Relaxed point defects in CsBC2F8 (P21/m)

Each is one defect in a periodic cell, named by the atoms that it adds and removes. Nearby atoms may have rearranged, and its site needn't be the most stable one. Unless it was free, the lattice is the bulk crystal's, which may come from another functional.

One B vacancy (B7C16Cs8F64, net moment 1 μB), relaxed in r2SCAN:
95
Lattice="-4.4204 7.5165 -8.0196 -8.8407 0 -16.0391 -20.7721 15.0329 -15.9942" pbc="T T T"
F -32.978 21.697 -38.982
Cs -29.33 20.864 -33.725
F -27.577 17.997 -33.583
C -26.861 16.912 -33.187
F -26.936 16.912 -31.814
F -22.577 14.299 -31.12
F -28.558 19.643 -30.962
C -26.271 13.54 -30.257
B -27.864 20.646 -30.246
F -25.974 14.692 -29.572
F -25.974 19.132 -29.572
C -22.331 13.178 -28.899
F -23.202 14.169 -28.537
F -22.859 12.038 -28.383
F -21.206 13.418 -28.162
F -17.119 10.479 -26.317
F -22.915 15.824 -26.195
F -22.915 18 -26.195
Cs -19.018 13.076 -25.9
B -20.881 9.396 -25.662
C -16.524 9.396 -25.748
C -22.301 16.912 -25.655
Cs -24.91 20.476 -25.706
F -20.258 10.539 -25.128
F -25.387 15.929 -24.705
F -25.387 17.895 -24.705
F -16.934 9.396 -24.443
F -22.602 16.912 -24.33
F -21.377 12.571 -23.498
F -18.157 12.009 -23.1
F -18.325 14.305 -23.056
F -23.621 14.371 -22.845
F -23.621 19.453 -22.845
F -15.308 6.533 -22.528
B -17.656 13.189 -22.513
Cs -19.406 9.396 -22.291
C -21.851 12.768 -22.238
B -23.444 20.694 -22.227
F -21.058 13.728 -21.695
C -17.911 13.13 -20.879
C -12.116 5.602 -20.738
F -13.128 4.691 -20.607
F -18.781 12.139 -20.517
F -18.439 14.27 -20.363
F -12.66 6.782 -20.321
F -16.865 9.396 -20.333
F -22.764 16.912 -20.306
F -16.786 12.89 -20.142
F -11.213 5.267 -19.772
F -15.071 8.314 -19.794
F -15.071 10.477 -19.794
F -21.031 15.831 -19.596
F -21.031 17.994 -19.596
C -15.828 9.396 -19.444
C -21.814 16.912 -19.321
Cs -14.597 13.232 -17.881
B -10.47 1.879 -17.822
B -16.272 9.396 -17.847
F -12.94 8.309 -17.742
C -12.16 9.396 -17.673
F -12.94 10.482 -17.742
F -18.736 15.827 -17.544
F -10.002 3.034 -17.162
F -15.75 8.246 -17.215
F -15.75 10.545 -17.215
F -11.539 9.396 -16.516
F -11.507 5.867 -16.26
F -16.957 13.737 -15.479
F -13.904 12.003 -15.037
C -11.655 5.795 -14.894
Cs -9.18 1.879 -14.516
F -10.887 4.742 -14.508
B -13.236 13.119 -14.493
F -11.045 6.904 -14.407
Cs -15.301 9.396 -14.322
F -16.637 12.579 -13.676
C -7.696 5.673 -12.719
F -8.707 6.583 -12.587
F -8.239 4.493 -12.302
F -7.587 1.879 -11.983
F -13.052 9.396 -11.959
F -6.792 6.008 -11.752
F -11.19 8.313 -11.736
F -11.19 10.479 -11.736
C -11.879 9.396 -11.27
F -6.047 0.793 -10.938
C -6.8 1.879 -10.891
F -6.047 2.965 -10.938
F -8.279 8.312 -10.278
F -11.417 8.253 -9.089
F -7.086 5.408 -8.24
C -7.235 5.479 -6.875
F -6.625 4.371 -6.387
Cs -4.534 1.879 -6.089
F -1.161 0.724 -1.123

Be in place of one B atom (B5BeC12Cs6F48, charge -1), loosely relaxed in r2SCAN:
72
Lattice="5.9657 -7.5165 -0.0225 7.511 0 -8.0645 4.4204 7.5165 8.0196" pbc="T T T"
F 8.587 -0.707 -7.083
B 9.161 -1.891 -6.567
F 11.411 -2.989 -6.429
Cs 13.111 -5.661 -6.207
C 8.829 -1.998 -4.957
F 9.828 1.551 -4.904
F 7.744 -1.229 -4.608
F 8.49 -3.265 -4.543
F 13.537 -2.504 -4.462
F 9.556 -6.014 -4.059
F 9.835 -1.619 -4.112
F 11.115 -4.515 -3.82
F 5.631 0.89 -3.6
C 10.284 1.744 -3.617
F 11.212 0.78 -3.416
C 10.642 -5.688 -3.292
F 8.293 2.738 -3.009
F 8.501 0.545 -2.76
C 9.205 1.758 -2.537
Cs 6.377 -1.822 -1.855
F 8.184 -4.401 -1.768
F 8.029 -6.578 -1.708
B 10.378 -5.627 -1.666
F 14.129 0.759 -1.746
Cs 12.04 -1.631 -1.634
C 8.796 -5.534 -1.276
C 14.756 1.879 -1.256
F 11.042 -4.499 -1.134
F 4.935 0.712 -1.06
F 4.966 -4.423 -0.976
Be 9.847 1.908 -0.82
F 10.743 3.167 -0.742
F 10.752 0.656 -0.615
F 3.476 -1.853 -0.187
F 8.616 -5.482 0.083
F 9.442 -2.112 0.085
F 14.552 1.852 0.106
F 9.322 5.748 0.137
F 8.737 1.949 0.25
F 13.009 4.506 0.812
F 7.057 -0.871 0.889
F 6.87 4.728 1.118
F 6.965 -3.149 1.159
C 3.248 -1.873 1.172
F 12.984 -0.504 1.292
C 9.155 -2.066 1.435
Cs 6.168 1.909 1.534
C 9.097 5.754 1.492
B 7.54 -1.961 1.652
F 3.944 -0.808 1.672
Cs 11.538 1.966 1.821
B 7.499 5.789 1.81
F 9.883 -1.028 1.942
F 9.721 -3.199 1.959
F 9.781 4.683 1.994
F 9.76 6.864 1.962
C 7.095 -1.734 3.226
C 7.144 5.67 3.422
F 6.708 -0.442 3.503
F 6.493 4.504 3.747
F 12.285 -0.852 3.856
F 8.056 2.132 4.043
F 8.078 -2.002 4.149
F 8.239 5.707 4.261
F 9.724 0.776 4.386
F 3.439 2.921 4.413
F 10.03 2.937 4.483
C 9.151 1.937 4.845
F 6.522 2.941 6.348
Cs 4.41 5.463 6.258
B 8.839 1.928 6.464
F 9.435 0.781 7.04

Be in place of one B atom (B5BeC12Cs6F48, charge +1), loosely relaxed in r2SCAN:
72
Lattice="5.9657 -7.5165 -0.0225 7.511 0 -8.0645 4.4204 7.5165 8.0196" pbc="T T T"
F 8.326 -1.222 -7.041
F 9.08 -3.408 -6.696
C 10.7 -1.575 -6.449
Cs 12.992 -5.598 -6.345
B 9.154 -2.071 -6.265
F 11.639 -2.427 -5.929
C 8.633 -1.975 -4.708
F 13.987 -3.014 -4.534
F 7.657 -2.898 -4.425
F 8.06 -0.757 -4.385
F 9.407 1.94 -4.322
F 9.588 -5.316 -4.097
F 9.594 -2.179 -3.745
F 5.238 0.785 -3.713
F 11.583 -4.589 -3.622
C 10.658 -5.555 -3.275
C 9.903 1.645 -3.118
F 10.17 0.35 -3.042
F 11.086 2.344 -3.019
F 7.713 1.536 -2.294
F 8.071 -6.663 -1.972
F 14.514 0.243 -1.955
C 8.904 2.083 -2.014
F 8.793 3.416 -1.998
Cs 6.152 -1.808 -1.855
Cs 12.182 -1.974 -1.837
B 10.318 -5.577 -1.656
F 8.03 -4.493 -1.748
C 14.787 1.457 -1.467
C 8.712 -5.612 -1.36
Be 12.211 2.194 -1.276
F 4.937 0.784 -1.065
F 10.872 -4.436 -1.033
F 11.912 0.838 -0.977
F 9.295 1.648 -0.817
F 11.709 3.402 -0.729
F 9.314 -1.75 -0.225
F 14.521 1.45 -0.145
F 9.365 5.753 -0.058
F 8.451 -5.757 -0.015
F 3.524 -1.433 0.293
F 6.98 -3.059 0.904
F 12.834 -0.997 0.993
F 6.905 -0.743 0.956
F 7.133 4.222 1.033
C 9.114 -1.825 1.139
C 9.15 5.615 1.303
B 7.52 -1.899 1.5
F 9.848 -2.905 1.553
B 7.556 5.443 1.617
F 9.75 -0.723 1.654
F 9.917 4.555 1.683
Cs 5.567 1.851 1.762
F 9.729 6.726 1.868
Cs 11.718 1.739 1.974
F 3.458 -0.346 2.199
C 7.238 -1.938 3.132
C 7.208 5.46 3.233
F 6.554 -0.838 3.594
F 12.692 -0.841 3.648
F 6.223 4.557 3.588
F 7.956 2.238 3.812
F 8.367 -2.011 3.917
F 8.258 5.179 4.067
F 9.538 0.794 4.215
F 9.986 2.931 4.242
C 9.042 2.015 4.62
F 6.176 2.308 6.052
B 8.741 2.08 6.222
Cs 4.646 5.991 6.16
F 8.801 3.387 6.71
F 9.673 1.247 6.887

Be in place of one B atom (B5BeC12Cs6F48, atomic moments summing to 0.7 μB), loosely relaxed in r2SCAN:
72
Lattice="5.9657 -7.5165 -0.0225 7.511 0 -8.0645 4.4204 7.5165 8.0196" pbc="T T T"
F 8.571 -0.679 -7.015
B 9.128 -1.867 -6.491
F 11.36 -3.012 -6.408
Cs 13.052 -5.667 -6.341
F 9.959 1.579 -4.951
C 8.839 -1.931 -4.871
F 7.76 -1.161 -4.503
F 8.533 -3.187 -4.412
F 13.56 -2.539 -4.438
F 9.685 -6.036 -4.073
F 9.87 -1.511 -4.07
F 11.182 -4.484 -3.777
C 10.395 1.777 -3.674
F 5.77 0.94 -3.555
F 11.276 0.814 -3.387
C 10.735 -5.676 -3.269
F 8.357 2.775 -2.966
F 8.573 0.607 -2.669
C 9.202 1.775 -2.73
F 8.222 -4.404 -1.793
Cs 6.247 -1.923 -1.791
F 14.014 0.761 -1.822
F 8.059 -6.58 -1.74
B 10.416 -5.639 -1.652
Cs 12.051 -1.699 -1.596
C 8.825 -5.537 -1.297
C 14.668 1.864 -1.335
F 11.079 -4.522 -1.093
F 4.879 -4.462 -1.015
F 4.947 0.689 -1.047
F 10.648 3.198 -0.804
F 10.647 0.709 -0.583
Be 9.891 1.975 -0.504
F 3.392 -1.882 -0.162
F 14.462 1.839 0.03
F 8.542 2.004 0.044
F 8.629 -5.488 0.062
F 9.424 -2.091 0.075
F 9.352 5.725 0.115
F 7.042 -0.861 0.924
F 12.932 4.53 0.923
F 6.909 4.633 1.112
F 6.961 -3.152 1.17
C 3.204 -1.889 1.203
F 12.981 -0.593 1.194
C 9.149 -2.043 1.427
C 9.116 5.701 1.469
Cs 6.024 1.881 1.597
B 7.535 -1.961 1.664
F 3.932 -0.831 1.675
B 7.514 5.724 1.771
F 9.865 -0.988 1.918
F 9.79 4.612 1.949
F 9.739 -3.165 1.95
Cs 11.78 1.939 1.989
F 9.781 6.794 1.972
C 7.118 -1.759 3.25
C 7.143 5.667 3.382
F 6.741 -0.476 3.564
F 6.458 4.533 3.739
F 12.304 -0.814 3.772
F 8.032 2.131 3.963
F 8.114 -2.064 4.151
F 8.227 5.705 4.231
F 9.682 0.756 4.334
F 3.519 2.952 4.413
F 10.005 2.908 4.458
C 9.103 1.915 4.789
F 6.453 2.944 6.277
Cs 4.514 5.571 6.286
B 8.756 1.897 6.4
F 9.335 0.746 6.984

One interstitial H atom (B6C12Cs6F48H, charge +1), loosely relaxed in r2SCAN:
73
Lattice="5.9657 -7.5165 -0.0225 7.511 0 -8.0645 4.4204 7.5165 8.0196" pbc="T T T"
F 8.601 -0.577 -7.04
C 10.662 -1.876 -6.669
B 9.052 -1.759 -6.404
Cs 13.137 -5.64 -6.242
F 11.266 -2.979 -6.12
C 8.668 -1.711 -4.796
F 14.043 -3.164 -4.417
F 7.936 -2.795 -4.376
F 7.905 -0.621 -4.445
F 9.756 -5.984 -4.301
F 9.746 -1.664 -3.943
F 11.825 0.812 -3.922
F 11.254 -4.515 -3.731
F 5.716 0.876 -3.505
F 10.14 2.108 -3.436
C 10.692 -5.707 -3.333
C 11.473 1.923 -3.21
F 7.937 -4.54 -2.277
F 7.864 -6.722 -2.228
Cs 12.074 -2.094 -2.002
B 10.128 -5.687 -1.78
Cs 6.148 -1.902 -1.767
C 8.502 -5.636 -1.674
F 13.474 1.517 -1.721
F 8.508 0.697 -1.578
B 11.845 1.793 -1.644
H 9.35 2.509 -1.262
F 7.343 2.49 -1.227
F 10.617 -4.525 -1.138
F 4.63 0.677 -1.086
F 5.056 -4.746 -1.037
F 11.376 0.693 -1.012
C 8.522 1.883 -0.946
F 11.69 2.944 -0.936
F 8.082 -5.601 -0.371
F 9.261 5.175 -0.317
F 9.327 -1.849 -0.089
F 3.43 -1.954 0.044
F 14.376 2.492 0.087
F 8.573 1.659 0.39
F 6.765 4.766 0.849
F 6.97 -3.083 1.012
F 13.263 -0.492 0.958
F 12.841 4.638 1.034
F 6.931 -0.782 1.136
C 9.143 5.369 1.056
C 9.129 -1.908 1.275
B 13.566 -1.782 1.443
F 10.075 6.313 1.362
B 7.538 -1.952 1.645
Cs 5.649 1.937 1.571
F 9.599 4.195 1.607
F 9.827 -3.009 1.698
F 3.862 -0.796 1.843
F 9.8 -0.824 1.779
Cs 11.621 1.867 2.155
C 7.342 5.672 3.089
C 7.276 -2.057 3.28
F 12.297 -0.998 3.476
F 6.962 4.431 3.522
F 6.588 -0.994 3.802
F 8.426 6.015 3.859
F 8.416 -2.146 4.044
F 7.64 1.67 4.047
F 4.59 2.981 4.26
F 9.376 2.968 4.295
F 9.609 0.801 4.396
C 8.781 1.834 4.78
F 6.732 3.641 6.319
Cs 4.586 5.908 6.257
B 8.556 1.87 6.404
C 7.092 2.476 6.844
F 8.682 0.592 6.957

One interstitial H atom (B6C12Cs6F48H, charge -1), relaxed in r2SCAN:
73
Lattice="5.9657 -7.5165 -0.0225 7.511 0 -8.0645 4.4204 7.5165 8.0196" pbc="T T T"
F 8.512 -0.873 -7.073
C 10.731 -1.973 -6.71
F 11.312 -3.175 -6.401
B 9.12 -1.965 -6.426
Cs 13.515 -5.63 -6.29
C 8.751 -1.915 -4.816
F 7.74 -2.791 -4.483
F 13.818 -2.733 -4.481
F 8.305 -0.693 -4.376
F 9.758 -5.29 -4.346
F 9.785 -2.236 -3.97
F 5.297 0.73 -3.835
F 9.466 2.285 -3.814
F 11.748 -4.667 -3.716
F 11.012 0.76 -3.583
C 10.751 -5.577 -3.436
C 10.583 1.973 -3.099
F 7.998 -6.558 -2.257
F 8.121 -4.334 -2.08
Cs 12.122 -1.836 -1.876
B 10.28 -5.572 -1.849
Cs 6.247 -1.804 -1.816
F 14.001 0.847 -1.832
C 8.689 -5.524 -1.584
F 8.059 0.909 -1.61
B 10.347 1.98 -1.471
F 8.085 3.091 -1.495
C 14.691 1.904 -1.288
F 10.857 -4.428 -1.224
F 4.853 0.774 -1.219
F 4.91 -4.415 -1.06
C 8.758 1.97 -1.086
F 10.956 0.836 -0.9
F 10.924 3.143 -0.913
H 8.436 -5.599 -0.514
F 9.319 5.701 -0.175
F 9.327 -1.69 -0.114
F 3.486 -1.775 0.013
F 14.483 1.812 0.066
F 8.566 1.901 0.273
F 6.948 -2.867 0.987
F 12.897 -0.77 0.964
F 6.94 -0.573 1.023
F 6.956 4.444 0.969
F 13.023 4.355 1.039
C 9.12 5.62 1.19
C 9.115 -1.701 1.253
F 2.643 1.808 1.369
B 7.516 -1.731 1.593
F 9.803 4.502 1.589
B 7.525 5.591 1.551
F 9.843 -2.75 1.722
F 9.753 -0.576 1.725
Cs 5.299 1.903 1.731
F 9.804 6.68 1.718
Cs 11.689 1.862 1.926
F 3.954 -1.032 2.017
C 7.204 -1.756 3.219
C 7.234 5.589 3.179
F 12.686 -0.736 3.614
F 6.311 4.646 3.567
F 6.653 -0.588 3.689
F 8.3 -1.974 4.023
F 7.93 2.127 3.997
F 8.33 5.355 3.972
F 9.577 0.736 4.317
F 9.936 2.884 4.37
F 4.031 2.876 4.556
C 9.039 1.92 4.772
Cs 4.749 5.728 6.208
B 8.772 1.931 6.405
F 6.504 3.029 6.377
F 9.38 0.792 6.98

One interstitial H atom (B6C12Cs6F48H, atomic moments summing to 0.6 μB), loosely relaxed in r2SCAN:
73
Lattice="5.9657 -7.5165 -0.0225 7.511 0 -8.0645 4.4204 7.5165 8.0196" pbc="T T T"
F 8.561 -0.748 -7.089
B 9.126 -1.898 -6.493
F 11.386 -3.028 -6.408
Cs 13.099 -5.777 -6.288
C 8.795 -1.886 -4.871
F 13.829 -2.885 -4.581
F 7.853 -2.829 -4.514
F 8.275 -0.695 -4.417
F 9.754 -5.361 -4.247
F 9.87 -2.136 -4.055
F 9.383 2.155 -3.929
F 5.354 0.728 -3.706
F 11.025 0.73 -3.708
F 11.718 -4.647 -3.639
C 10.761 -5.59 -3.333
C 10.526 1.914 -3.214
F 7.998 -6.753 -2.002
F 7.939 -4.554 -1.98
Cs 6.166 -1.845 -1.91
Cs 12.194 -1.825 -1.89
F 13.926 0.979 -1.912
B 10.272 -5.572 -1.743
F 8.005 0.847 -1.693
C 8.673 -5.641 -1.601
B 10.303 1.909 -1.578
F 8.037 3.028 -1.555
F 10.747 -4.375 -1.152
C 8.716 1.901 -1.176
F 4.891 0.824 -1.078
F 4.999 -4.547 -1.021
F 10.908 0.76 -1.019
F 10.889 3.065 -1.014
F 9.338 5.578 -0.156
F 3.44 -1.824 -0.114
F 9.498 -1.608 -0.02
F 14.453 1.939 -0.023
F 8.54 1.816 0.19
F 6.881 -0.883 0.887
F 6.892 4.507 0.933
F 12.977 4.467 0.941
F 7.311 -3.158 0.999
F 12.983 -0.707 0.952
H 8.275 -4.391 1.163
C 3.216 -1.898 1.245
C 9.118 5.535 1.203
C 9.207 -1.627 1.323
F 2.673 2.27 1.407
B 7.52 5.615 1.539
B 7.614 -1.861 1.57
F 9.716 4.382 1.633
Cs 5.657 1.879 1.744
F 9.873 6.557 1.724
F 3.911 -0.851 1.79
F 9.689 -0.455 1.833
Cs 11.715 1.913 1.801
F 9.994 -2.619 1.852
C 7.177 -1.865 3.159
C 7.205 5.609 3.164
F 12.415 -0.833 3.549
F 6.523 -0.717 3.536
F 6.492 4.51 3.579
F 8.045 1.776 3.929
F 8.224 -1.983 4.039
F 8.314 5.63 3.973
F 9.782 3.021 4.343
F 9.962 0.853 4.387
F 3.916 2.871 4.429
C 9.132 1.885 4.759
F 6.614 3.151 6.247
Cs 4.679 5.639 6.173
B 8.782 1.869 6.376
C 7.182 1.982 6.685
F 9.25 0.665 6.95
